Relaxed structures: SrAg5In

Films of SrAg5In with (100) faces were cut to different thicknesses. Each has the bulk's composition, and bare surfaces. The in-plane lattice was held at the bulk's, and all atoms relaxed.

SrAg5In (I-4m2), relaxed in PBEsol:
{"group": "I-4m2", "cell": {"a": 7.185, "c": 5.491}, "sites": [["Ag", "2c", 0, 0.5, 0.25], ["Ag", "8g", 0.1925, 0.1925, 0.5], ["In", "2d", 0, 0.5, 0.75], ["Sr", "2a", 0, 0, 0]]}

SrAg5In (I-4m2), relaxed in r2SCAN+D4:
{"group": "I-4m2", "cell": {"a": 7.234, "c": 5.535}, "sites": [["Ag", "2c", 0, 0.5, 0.25], ["Ag", "8g", 0.1921, 0.1921, 0.5], ["In", "2d", 0, 0.5, 0.75], ["Sr", "2a", 0, 0, 0]]}

The (100) surface of SrAg5In (I-4m2), 3.6 Å film, relaxed in r2SCAN:
7
Lattice="5.5579 0 0 0 7.2692 0 0 0 15.7647" pbc="T T F"
Ag 5.553 2.244 6.514
Ag 5.553 5.025 6.514
Ag 1.399 0 7.882
In 4.166 0 7.882
Sr 2.79 3.635 7.882
Ag 5.553 2.244 9.251
Ag 5.553 5.025 9.251

The (100) surface of SrAg5In (I-4m2), 3.6 Å film, relaxed in PBEsol:
7
Lattice="5.4912 0 0 0 7.185 0 0 0 15.7647" pbc="T T F"
Ag -0.001 2.213 6.527
Ag -0.001 4.972 6.527
Ag 1.376 0 7.882
In 4.11 0 7.882
Sr 2.752 3.593 7.882
Ag -0.001 2.213 9.238
Ag -0.001 4.972 9.238

The (100) surface of SrAg5In (I-4m2), 3.6 Å film, relaxed in r2SCAN+D4:
7
Lattice="5.5344 0 0 0 7.2338 0 0 0 15.7647" pbc="T T F"
Ag 5.531 2.229 6.511
Ag 5.531 5.005 6.511
Ag 1.393 0 7.882
In 4.143 0 7.882
Sr 2.779 3.617 7.882
Ag 5.531 2.229 9.253
Ag 5.531 5.005 9.253

The (100) surface of SrAg5In (I-4m2), 7.2 Å film, relaxed in r2SCAN:
14
Lattice="5.5579 0 0 0 7.2692 0 0 0 19.3587" pbc="T T F"
Ag 0.003 2.244 6.592
Ag 0.003 5.025 6.592
Sr 2.798 3.635 7.629
In 4.136 0 7.834
Ag 1.362 0 7.975
Ag 0.018 2.184 9.358
Ag 0.018 5.085 9.358
Ag 2.797 1.451 10.001
Ag 2.797 5.819 10.001
Ag 4.141 3.635 11.384
In 1.357 3.635 11.525
Sr 0.019 0 11.73
Ag 2.782 1.39 12.766
Ag 2.782 5.879 12.766

The (100) surface of SrAg5In (I-4m2), 7.2 Å film, relaxed in PBEsol:
14
Lattice="5.4912 0 0 0 7.185 0 0 0 19.3587" pbc="T T F"
Ag 0.011 2.214 6.621
Ag 0.011 4.972 6.621
Sr 2.763 3.593 7.669
In 4.085 0 7.838
Ag 1.342 0 7.995
Ag 0.013 2.166 9.357
Ag 0.013 5.019 9.357
Ag 2.758 1.427 10.002
Ag 2.758 5.758 10.002
Ag 4.087 3.593 11.363
In 1.339 3.593 11.521
Sr 0.018 0 11.69
Ag 2.756 1.379 12.738
Ag 2.756 5.806 12.738

The (100) surface of SrAg5In (I-4m2), 7.2 Å film, relaxed in r2SCAN+D4:
14
Lattice="5.5344 0 0 0 7.2338 0 0 0 19.3587" pbc="T T F"
Ag 0.006 2.23 6.592
Ag 0.006 5.004 6.592
Sr 2.788 3.617 7.625
In 4.115 0 7.832
Ag 1.356 0 7.973
Ag 0.015 2.171 9.357
Ag 0.015 5.062 9.357
Ag 2.782 1.445 10.001
Ag 2.782 5.788 10.001
Ag 4.124 3.617 11.386
In 1.348 3.617 11.526
Sr 0.021 0 11.734
Ag 2.773 1.387 12.767
Ag 2.773 5.846 12.767

The (100) surface of SrAg5In (I-4m2), 10.8 Å film, relaxed in r2SCAN:
21
Lattice="5.5579 0 0 0 7.2692 0 0 0 22.9527" pbc="T T F"
Ag 5.544 2.244 6.547
Ag 5.544 5.026 6.547
Sr 2.784 3.635 7.657
In 4.117 0 7.822
Ag 1.351 0 7.987
Ag 5.553 2.232 9.29
Ag 5.553 5.037 9.29
Ag 2.812 1.429 10.068
Ag 2.812 5.84 10.068
Sr 0.044 0 11.476
In 1.424 3.635 11.476
Ag 4.201 3.635 11.476
Ag 2.812 1.429 12.885
Ag 2.812 5.84 12.885
Ag 5.553 2.232 13.662
Ag 5.553 5.037 13.662
Ag 1.351 0 14.965
In 4.117 0 15.131
Sr 2.784 3.635 15.296
Ag 5.544 2.244 16.405
Ag 5.544 5.026 16.405

The (100) surface of SrAg5In (I-4m2), 10.8 Å film, relaxed in PBEsol:
21
Lattice="5.4912 0 0 0 7.185 0 0 0 22.9527" pbc="T T F"
Ag 5.48 2.212 6.596
Ag 5.48 4.973 6.596
Sr 2.748 3.593 7.713
In 4.068 0 7.844
Ag 1.333 0 8.022
Ag 5.489 2.206 9.314
Ag 5.489 4.979 9.314
Ag 2.776 1.412 10.081
Ag 2.776 5.773 10.081
Sr 0.038 0 11.476
In 1.408 3.593 11.476
Ag 4.15 3.593 11.476
Ag 2.776 1.412 12.872
Ag 2.776 5.773 12.872
Ag 5.489 2.206 13.638
Ag 5.489 4.979 13.638
Ag 1.333 0 14.931
In 4.068 0 15.108
Sr 2.748 3.593 15.24
Ag 5.48 2.212 16.356
Ag 5.48 4.973 16.356

The (100) surface of SrAg5In (I-4m2), 10.8 Å film, relaxed in r2SCAN+D4:
21
Lattice="5.5344 0 0 0 7.2338 0 0 0 22.9527" pbc="T T F"
Ag 5.525 2.228 6.556
Ag 5.525 5.006 6.556
Sr 2.775 3.617 7.658
In 4.099 0 7.833
Ag 1.346 0 7.995
Ag 5.529 2.22 9.298
Ag 5.529 5.014 9.298
Ag 2.797 1.425 10.072
Ag 2.797 5.809 10.072
Sr 0.041 0 11.476
In 1.414 3.617 11.476
Ag 4.181 3.617 11.476
Ag 2.797 1.425 12.881
Ag 2.797 5.809 12.881
Ag 5.529 2.22 13.655
Ag 5.529 5.014 13.655
Ag 1.346 0 14.957
In 4.099 0 15.12
Sr 2.775 3.617 15.295
Ag 5.525 2.228 16.397
Ag 5.525 5.006 16.397
